Relaxed structures: R-3m PtTe(0001) on Pnma NiSi(001)

5 cells of PtTe(0001) on 4 of NiSi(001), with [10-10] along [010]; the film is strained by +3.2% and −2.9% in the plane and +0.3% along its normal. The learned potential PET-MAD placed the film on the substrate, for up to three pairs of terminations. DFT then relaxed up to 6 Å on each side of the interface, with the rest of the substrate held and the rest of the film rigid, and the same atoms of each slab alone.

The interface (40 Ni, 20 Pt, 40 Si and 20 Te atoms), relaxed in r2SCAN+rVV10:
120
Lattice="-6.657 0 0 -3.3285 -10.218 0 0 0 40.32" pbc="T T F"
Si -7.488 -9.282 7.399
Si -4.159 -9.282 7.399
Si -7.488 -4.173 7.399
Si -4.159 -4.173 7.399
Ni -9.154 -7.796 7.815
Ni -5.825 -7.796 7.815
Ni -5.825 -2.687 7.815
Ni -2.497 -2.687 7.815
Ni -5.824 -5.196 8.478
Ni -2.496 -5.196 8.478
Ni -5.824 -0.087 8.478
Ni -2.496 -0.087 8.478
Si -7.489 -6.755 8.953
Si -4.161 -6.755 8.953
Si -4.161 -1.646 8.953
Si -0.832 -1.646 8.953
Si -9.153 -8.606 9.97
Si -5.825 -8.606 9.97
Si -5.825 -3.497 9.97
Si -2.496 -3.497 9.97
Ni -7.49 -10.194 10.525
Ni -4.161 -10.194 10.525
Ni -7.489 -5.085 10.525
Ni -4.161 -5.085 10.525
Ni -7.489 -7.619 11.186
Ni -4.161 -7.619 11.186
Ni -4.161 -2.51 11.186
Ni -0.832 -2.51 11.186
Si -5.824 -6.025 11.783
Si -2.496 -6.025 11.783
Si -5.824 -0.916 11.783
Si -2.496 -0.916 11.783
Si -7.489 -9.304 12.697
Si -4.161 -9.304 12.697
Si -7.489 -4.195 12.697
Si -4.161 -4.195 12.697
Ni -9.153 -7.705 13.286
Ni -5.825 -7.705 13.286
Ni -5.825 -2.595 13.286
Ni -2.496 -2.595 13.286
Ni -5.825 -5.15 13.968
Ni -2.496 -5.15 13.968
Ni -5.825 -0.041 13.968
Ni -2.496 -0.041 13.968
Si -7.489 -6.749 14.557
Si -4.161 -6.749 14.557
Si -4.161 -1.64 14.557
Si -0.832 -1.64 14.557
Si -9.136 -8.587 15.484
Si -5.845 -8.582 15.485
Si -5.823 -3.468 15.481
Si -2.5 -3.474 15.476
Ni -4.172 -10.184 16.047
Ni -7.48 -10.188 16.129
Ni -7.484 -5.07 16.068
Ni -4.16 -5.082 16.115
Ni -4.158 -7.628 16.709
Ni -4.156 -2.543 16.722
Ni -0.84 -2.489 16.71
Ni -7.496 -7.686 16.8
Si -5.843 -6.085 17.306
Si -2.473 -6.058 17.324
Si -5.813 -0.938 17.323
Si -2.508 -0.915 17.374
Si -4.168 -9.342 18.18
Si -7.483 -4.039 18.259
Si -4.156 -4.313 18.396
Si -7.477 -9.242 18.596
Ni -2.672 -7.728 18.845
Ni -5.641 -2.632 18.801
Ni -2.675 -2.623 18.812
Ni -5.649 -7.734 18.851
Ni -6.064 -5.274 19.442
Ni -2.24 -5.239 19.482
Ni -6.038 -0.189 19.483
Ni -2.217 -0.184 19.612
Si -7.493 -7.032 19.964
Si -4.15 -6.404 19.954
Si -0.815 -2.041 19.962
Si -4.139 -1.337 19.974
Te -1.263 -3.764 22.052
Te -4.679 -10.014 22.169
Te -7.87 -7.866 22.419
Te -4.538 -5.929 22.449
Te -4.554 -1.82 22.469
Pt -9.004 -9.967 23.51
Pt -5.701 -3.869 23.539
Pt -5.604 -7.979 23.603
Pt -2.252 -5.832 23.626
Pt -2.273 -1.823 23.579
Pt -6.712 -9.998 25.034
Pt -3.389 -3.843 25.045
Pt -6.668 -1.786 25.016
Pt -3.332 -7.933 25.057
Pt -6.665 -5.903 25.077
Te -4.404 -9.966 26.224
Te -7.737 -3.83 26.21
Te -7.701 -7.953 26.32
Te -4.383 -5.897 26.334
Te -4.395 -1.81 26.331
Te -8.831 -9.962 29.054
Te -5.503 -7.919 29.054
Te -2.174 -5.875 29.054
Te -5.503 -3.831 29.054
Te -2.174 -1.788 29.054
Pt -6.544 -9.962 30.303
Pt -3.215 -7.918 30.303
Pt -6.544 -5.875 30.303
Pt -3.215 -3.831 30.303
Pt -6.544 -1.788 30.303
Pt -4.273 -9.961 31.788
Pt -7.602 -7.918 31.788
Pt -4.273 -5.874 31.788
Pt -7.602 -3.831 31.788
Pt -4.273 -1.787 31.788
Te -8.642 -9.961 33.017
Te -5.313 -7.918 33.017
Te -1.985 -5.874 33.017
Te -5.313 -3.831 33.017
Te -1.985 -1.787 33.017

The strained slab of R-3m PtTe(0001) alone (20 Pt and 20 Te atoms), relaxed in r2SCAN+rVV10:
40
Lattice="-6.657 0 0 -3.3285 -10.218 0 0 0 24" pbc="T T F"
Te -4.562 -9.993 6.669
Te -7.891 -7.95 6.668
Te -4.562 -5.906 6.668
Te -7.891 -3.862 6.669
Te -4.562 -1.819 6.668
Pt -8.928 -9.996 7.896
Pt -5.6 -7.952 7.896
Pt -2.271 -5.909 7.896
Pt -5.6 -3.865 7.896
Pt -2.271 -1.822 7.896
Pt -6.658 -9.989 9.369
Pt -3.33 -7.946 9.369
Pt -6.658 -5.902 9.369
Pt -3.33 -3.859 9.369
Pt -6.658 -1.815 9.37
Te -4.364 -9.992 10.616
Te -7.693 -7.948 10.616
Te -4.365 -5.905 10.616
Te -7.693 -3.861 10.616
Te -4.364 -1.817 10.616
Te -8.805 -9.997 13.364
Te -5.477 -7.953 13.364
Te -2.148 -5.909 13.364
Te -5.477 -3.866 13.364
Te -2.148 -1.822 13.364
Pt -6.518 -9.996 14.613
Pt -3.189 -7.953 14.613
Pt -6.518 -5.909 14.613
Pt -3.189 -3.866 14.613
Pt -6.518 -1.822 14.613
Pt -4.247 -9.996 16.099
Pt -7.576 -7.952 16.099
Pt -4.247 -5.909 16.099
Pt -7.576 -3.865 16.099
Pt -4.247 -1.821 16.099
Te -8.616 -9.996 17.328
Te -5.287 -7.952 17.328
Te -1.959 -5.909 17.328
Te -5.287 -3.865 17.328
Te -1.959 -1.822 17.328
